Relaxed structures from a DFT study of the etch step *AlCl2 + *Cl → AlCl3(g) (the Al is an adatom, and takes Cl from the terrace) on RuAl(110) with 1.0 Cl per nm² on its terrace

They can include metastable forms and reference structures, such as a clean host or a free molecule. Learned potentials proposed many of the starting structures, and made any amorphous part.

A slab (Al33Cl3Ru32), relaxed in r2SCAN+rVV10 with the first 32 atoms held:
68
Lattice="11.9071 0 0 -5.9535 8.4196 0 0 0 22.5" pbc="T T F"
Al 1.488 0 6
Al 4.465 0 6
Al 7.442 0 6
Al 10.419 0 6
Ru 0 2.105 6
Ru 2.977 2.105 6
Ru 5.954 2.105 6
Ru 8.93 2.105 6
Al -1.488 4.21 6
Al 1.488 4.21 6
Al 4.465 4.21 6
Al 7.442 4.21 6
Ru -2.977 6.315 6
Ru 0 6.315 6
Ru 2.977 6.315 6
Ru 5.954 6.315 6
Ru 0 0 8.105
Ru 2.977 0 8.105
Ru 5.954 0 8.105
Ru 8.93 0 8.105
Al -1.488 2.105 8.105
Al 1.488 2.105 8.105
Al 4.465 2.105 8.105
Al 7.442 2.105 8.105
Ru -2.977 4.21 8.105
Ru 0 4.21 8.105
Ru 2.977 4.21 8.105
Ru 5.954 4.21 8.105
Al -4.465 6.315 8.105
Al -1.488 6.315 8.105
Al 1.488 6.315 8.105
Al 4.465 6.315 8.105
Al -1.501 4.212 10.128
Al 4.476 0.015 10.193
Al 7.443 0.014 10.226
Ru -0.004 2.094 10.188
Ru 2.967 2.113 10.198
Ru 5.959 2.115 10.183
Ru 8.937 2.102 10.185
Al 1.494 4.197 10.235
Al 4.456 4.209 10.207
Al 7.452 4.216 10.194
Ru -2.969 6.324 10.196
Ru 0 6.323 10.203
Ru 2.961 6.305 10.21
Ru 5.961 6.312 10.189
Al -4.462 8.415 10.183
Al 4.453 8.409 10.192
Al 7.473 2.187 12.248
Ru 2.975 0.018 12.273
Al 10.4 2.017 12.284
Al 1.462 2.106 12.25
Al 4.501 2.082 12.252
Ru -2.869 4.219 12.265
Ru -0.111 4.184 12.309
Ru 5.965 4.228 12.275
Al 1.45 6.195 12.259
Al -4.429 6.297 12.299
Al 4.459 6.336 12.259
Al -1.468 6.386 12.311
Ru 5.968 8.385 12.272
Ru 8.897 0.01 12.353
Ru 5.988 0.057 12.353
Ru 3.046 4.167 12.426
Cl 1.49 7.658 14.193
Al 1.204 4.098 14.34
Cl 3.317 4.549 14.894
Cl 0.258 3.582 16.147

A slab (Al33Cl3Ru32), relaxed in r2SCAN+rVV10 with the first 32 atoms held:
68
Lattice="11.9071 0 0 -5.9535 8.4196 0 0 0 22.5" pbc="T T F"
Al 1.488 0 6
Al 4.465 0 6
Al 7.442 0 6
Al 10.419 0 6
Ru 0 2.105 6
Ru 2.977 2.105 6
Ru 5.954 2.105 6
Ru 8.93 2.105 6
Al -1.488 4.21 6
Al 1.488 4.21 6
Al 4.465 4.21 6
Al 7.442 4.21 6
Ru -2.977 6.315 6
Ru 0 6.315 6
Ru 2.977 6.315 6
Ru 5.954 6.315 6
Ru 0 0 8.105
Ru 2.977 0 8.105
Ru 5.954 0 8.105
Ru 8.93 0 8.105
Al -1.488 2.105 8.105
Al 1.488 2.105 8.105
Al 4.465 2.105 8.105
Al 7.442 2.105 8.105
Ru -2.977 4.21 8.105
Ru 0 4.21 8.105
Ru 2.977 4.21 8.105
Ru 5.954 4.21 8.105
Al -4.465 6.315 8.105
Al -1.488 6.315 8.105
Al 1.488 6.315 8.105
Al 4.465 6.315 8.105
Al -1.51 4.213 10.14
Al 1.479 -0.001 10.182
Al 4.465 0.007 10.197
Al 7.453 0.001 10.179
Al 10.418 0 10.238
Ru -0.005 2.101 10.189
Ru 2.978 2.11 10.195
Ru 5.958 2.111 10.187
Ru 8.929 2.098 10.184
Al 1.508 4.206 10.229
Al 4.455 4.2 10.207
Al 7.454 4.214 10.189
Ru -2.973 6.324 10.192
Ru -0.003 6.323 10.195
Ru 2.974 6.31 10.211
Ru 5.955 6.312 10.195
Al 1.458 2.12 12.236
Al 4.478 6.241 12.239
Ru 2.929 0.006 12.273
Ru 6.012 0.021 12.269
Al 4.472 2.049 12.27
Al -1.494 2.122 12.253
Al 7.497 2.127 12.281
Ru -2.92 4.236 12.273
Ru -0.058 4.228 12.286
Ru 5.981 4.166 12.269
Al 1.471 6.277 12.274
Al 7.448 6.285 12.28
Al -1.478 6.388 12.322
Ru 0.012 0.011 12.368
Ru 8.914 0.013 12.368
Ru 3.032 4.165 12.433
Cl 4.455 7.703 14.169
Al 1.085 4.02 14.38
Cl 3.177 4.527 14.913
Cl 0.205 3.316 16.159

A slab (Al33Cl3Ru32), relaxed in r2SCAN+rVV10 with the first 32 atoms held:
68
Lattice="11.9071 0 0 -5.9535 8.4196 0 0 0 22.5" pbc="T T F"
Al 1.488 0 6
Al 4.465 0 6
Al 7.442 0 6
Al 10.419 0 6
Ru 0 2.105 6
Ru 2.977 2.105 6
Ru 5.954 2.105 6
Ru 8.93 2.105 6
Al -1.488 4.21 6
Al 1.488 4.21 6
Al 4.465 4.21 6
Al 7.442 4.21 6
Ru -2.977 6.315 6
Ru 0 6.315 6
Ru 2.977 6.315 6
Ru 5.954 6.315 6
Ru 0 0 8.105
Ru 2.977 0 8.105
Ru 5.954 0 8.105
Ru 8.93 0 8.105
Al -1.488 2.105 8.105
Al 1.488 2.105 8.105
Al 4.465 2.105 8.105
Al 7.442 2.105 8.105
Ru -2.977 4.21 8.105
Ru 0 4.21 8.105
Ru 2.977 4.21 8.105
Ru 5.954 4.21 8.105
Al -4.465 6.315 8.105
Al -1.488 6.315 8.105
Al 1.488 6.315 8.105
Al 4.465 6.315 8.105
Al 7.453 4.204 10.139
Al 1.483 0.009 10.189
Ru -0.012 2.105 10.195
Ru 2.986 2.111 10.198
Ru 5.956 2.095 10.191
Ru 8.93 2.095 10.199
Al -1.495 4.211 10.195
Al 1.494 4.209 10.203
Al 4.455 4.211 10.234
Ru -2.975 6.318 10.183
Ru -0.011 6.309 10.185
Ru 2.974 6.304 10.196
Ru 5.968 6.32 10.19
Al -1.489 8.417 10.185
Al 1.497 8.408 10.192
Al 4.464 8.409 10.234
Al 1.478 2.087 12.244
Al 4.482 6.262 12.206
Ru 2.98 0.008 12.271
Al 4.492 2.125 12.27
Al 7.443 2.057 12.299
Al -1.514 2.221 12.274
Ru 0 4.241 12.281
Ru 6.03 4.197 12.312
Ru 8.842 4.241 12.265
Al -1.513 6.308 12.285
Al -4.483 6.375 12.29
Al 1.49 6.354 12.261
Ru -0.011 8.406 12.274
Ru 11.895 0.003 12.366
Ru 2.903 4.232 12.422
Ru 2.994 8.39 12.364
Cl 10.418 0.723 14.195
Al 4.723 4.386 14.343
Cl 2.664 3.756 14.908
Cl 5.55 5.217 16.093

A slab (Al33Cl3Ru32, net moment 0.6 μB), relaxed in r2SCAN+rVV10 with the first 32 atoms held:
68
Lattice="11.9071 0 0 -5.9535 8.4196 0 0 0 22.5" pbc="T T F"
Al 1.488 0 6
Al 4.465 0 6
Al 7.442 0 6
Al 10.419 0 6
Ru 0 2.105 6
Ru 2.977 2.105 6
Ru 5.954 2.105 6
Ru 8.93 2.105 6
Al -1.488 4.21 6
Al 1.488 4.21 6
Al 4.465 4.21 6
Al 7.442 4.21 6
Ru -2.977 6.315 6
Ru 0 6.315 6
Ru 2.977 6.315 6
Ru 5.954 6.315 6
Ru 0 0 8.105
Ru 2.977 0 8.105
Ru 5.954 0 8.105
Ru 8.93 0 8.105
Al -1.488 2.105 8.105
Al 1.488 2.105 8.105
Al 4.465 2.105 8.105
Al 7.442 2.105 8.105
Ru -2.977 4.21 8.105
Ru 0 4.21 8.105
Ru 2.977 4.21 8.105
Ru 5.954 4.21 8.105
Al -4.465 6.315 8.105
Al -1.488 6.315 8.105
Al 1.488 6.315 8.105
Al 4.465 6.315 8.105
Al -1.499 4.212 10.127
Al 4.475 0.014 10.194
Al 7.443 0.014 10.221
Ru -0.004 2.093 10.192
Ru 2.967 2.111 10.201
Ru 5.957 2.114 10.185
Ru 8.938 2.102 10.186
Al 1.494 4.197 10.235
Al 4.457 4.208 10.207
Al 7.451 4.214 10.193
Ru -2.969 6.322 10.199
Ru -0.001 6.323 10.204
Ru 2.961 6.305 10.212
Ru 5.961 6.312 10.193
Al -4.461 8.415 10.178
Al 4.452 8.409 10.193
Al 7.472 2.187 12.247
Ru 2.969 0.017 12.279
Ru 5.987 0.059 12.35
Al 10.403 2.014 12.285
Al 1.461 2.109 12.252
Al 4.497 2.083 12.255
Ru -2.867 4.217 12.264
Ru -0.11 4.185 12.307
Ru 5.965 4.227 12.276
Al 1.449 6.2 12.262
Al -4.428 6.29 12.303
Al 4.458 6.335 12.262
Al -1.468 6.385 12.313
Ru 5.974 8.383 12.277
Ru 8.896 0.01 12.352
Ru 3.043 4.168 12.428
Cl 1.485 7.653 14.2
Al 1.194 4.107 14.343
Cl 3.308 4.557 14.893
Cl 0.251 3.568 16.144

A slab (Al33Cl3Ru32, net moment 0.5 μB), relaxed in r2SCAN+rVV10 with the first 32 atoms held:
68
Lattice="11.9071 0 0 -5.9535 8.4196 0 0 0 22.5" pbc="T T F"
Al 1.488 0 6
Al 4.465 0 6
Al 7.442 0 6
Al 10.419 0 6
Ru 0 2.105 6
Ru 2.977 2.105 6
Ru 5.954 2.105 6
Ru 8.93 2.105 6
Al -1.488 4.21 6
Al 1.488 4.21 6
Al 4.465 4.21 6
Al 7.442 4.21 6
Ru -2.977 6.315 6
Ru 0 6.315 6
Ru 2.977 6.315 6
Ru 5.954 6.315 6
Ru 0 0 8.105
Ru 2.977 0 8.105
Ru 5.954 0 8.105
Ru 8.93 0 8.105
Al -1.488 2.105 8.105
Al 1.488 2.105 8.105
Al 4.465 2.105 8.105
Al 7.442 2.105 8.105
Ru -2.977 4.21 8.105
Ru 0 4.21 8.105
Ru 2.977 4.21 8.105
Ru 5.954 4.21 8.105
Al -4.465 6.315 8.105
Al -1.488 6.315 8.105
Al 1.488 6.315 8.105
Al 4.465 6.315 8.105
Al 1.489 0.005 10.174
Al 4.469 0.002 10.2
Al 10.414 0.003 10.2
Ru 0 2.113 10.194
Ru 2.976 2.114 10.194
Ru 5.957 2.107 10.188
Ru 8.927 2.108 10.188
Al -1.478 4.211 10.203
Al 4.456 4.211 10.203
Al 7.441 4.21 10.197
Ru -2.982 6.314 10.187
Ru -0.013 6.305 10.185
Ru 2.99 6.304 10.185
Ru 5.958 6.314 10.187
Al 1.489 8.418 10.183
Al 1.488 4.214 10.265
Al 1.488 6.303 12.166
Ru 5.985 0.021 12.294
Ru 8.898 0.021 12.294
Al 4.468 2.058 12.263
Al 7.442 2.139 12.286
Al 10.416 2.058 12.264
Al 1.488 2.16 12.251
Ru -2.958 4.207 12.275
Ru 5.935 4.207 12.278
Al 7.441 6.273 12.288
Al -1.497 6.359 12.263
Al 4.474 6.359 12.263
Ru -5.908 8.416 12.28
Ru -3.023 8.416 12.281
Ru -0.076 4.228 12.444
Ru 3.053 4.228 12.442
Al 1.491 4.864 14.418
Cl -0.36 3.856 14.995
Cl 3.339 3.852 14.995
Cl 1.494 6.875 15.219

A slab (Al33Cl3Ru32, net moment 0.5 μB), relaxed in r2SCAN+rVV10 with the first 32 atoms held:
68
Lattice="11.9071 0 0 -5.9535 8.4196 0 0 0 22.5" pbc="T T F"
Al 1.488 0 6
Al 4.465 0 6
Al 7.442 0 6
Al 10.419 0 6
Ru 0 2.105 6
Ru 2.977 2.105 6
Ru 5.954 2.105 6
Ru 8.93 2.105 6
Al -1.488 4.21 6
Al 1.488 4.21 6
Al 4.465 4.21 6
Al 7.442 4.21 6
Ru -2.977 6.315 6
Ru 0 6.315 6
Ru 2.977 6.315 6
Ru 5.954 6.315 6
Ru 0 0 8.105
Ru 2.977 0 8.105
Ru 5.954 0 8.105
Ru 8.93 0 8.105
Al -1.488 2.105 8.105
Al 1.488 2.105 8.105
Al 4.465 2.105 8.105
Al 7.442 2.105 8.105
Ru -2.977 4.21 8.105
Ru 0 4.21 8.105
Ru 2.977 4.21 8.105
Ru 5.954 4.21 8.105
Al -4.465 6.315 8.105
Al -1.488 6.315 8.105
Al 1.488 6.315 8.105
Al 4.465 6.315 8.105
Al 1.488 0.002 10.182
Ru -0.014 2.116 10.184
Ru 2.99 2.115 10.184
Ru 5.958 2.106 10.188
Ru 8.925 2.105 10.188
Al -1.479 4.209 10.203
Al 4.456 4.209 10.203
Al 7.442 4.211 10.2
Ru -2.98 6.313 10.188
Ru 0.001 6.307 10.195
Ru 2.976 6.307 10.195
Ru 5.956 6.313 10.189
Al -1.493 8.417 10.201
Al 1.488 8.415 10.172
Al 4.47 8.417 10.202
Al 1.489 4.207 10.263
Al 1.488 2.12 12.159
Ru 6.002 0.004 12.28
Ru 8.882 0.003 12.28
Al 4.472 2.058 12.263
Al 10.412 2.056 12.262
Al 7.442 2.15 12.29
Ru -2.954 4.211 12.276
Ru 5.93 4.21 12.275
Al 1.488 6.257 12.252
Al 7.442 6.272 12.284
Al -1.491 6.366 12.263
Al 4.468 6.364 12.265
Ru -5.916 8.397 12.296
Ru -3.014 8.398 12.296
Ru -0.079 4.192 12.443
Ru 3.054 4.192 12.445
Al 1.486 3.546 14.406
Cl -0.366 4.534 15.003
Cl 3.336 4.535 15.007
Cl 1.483 1.503 15.15
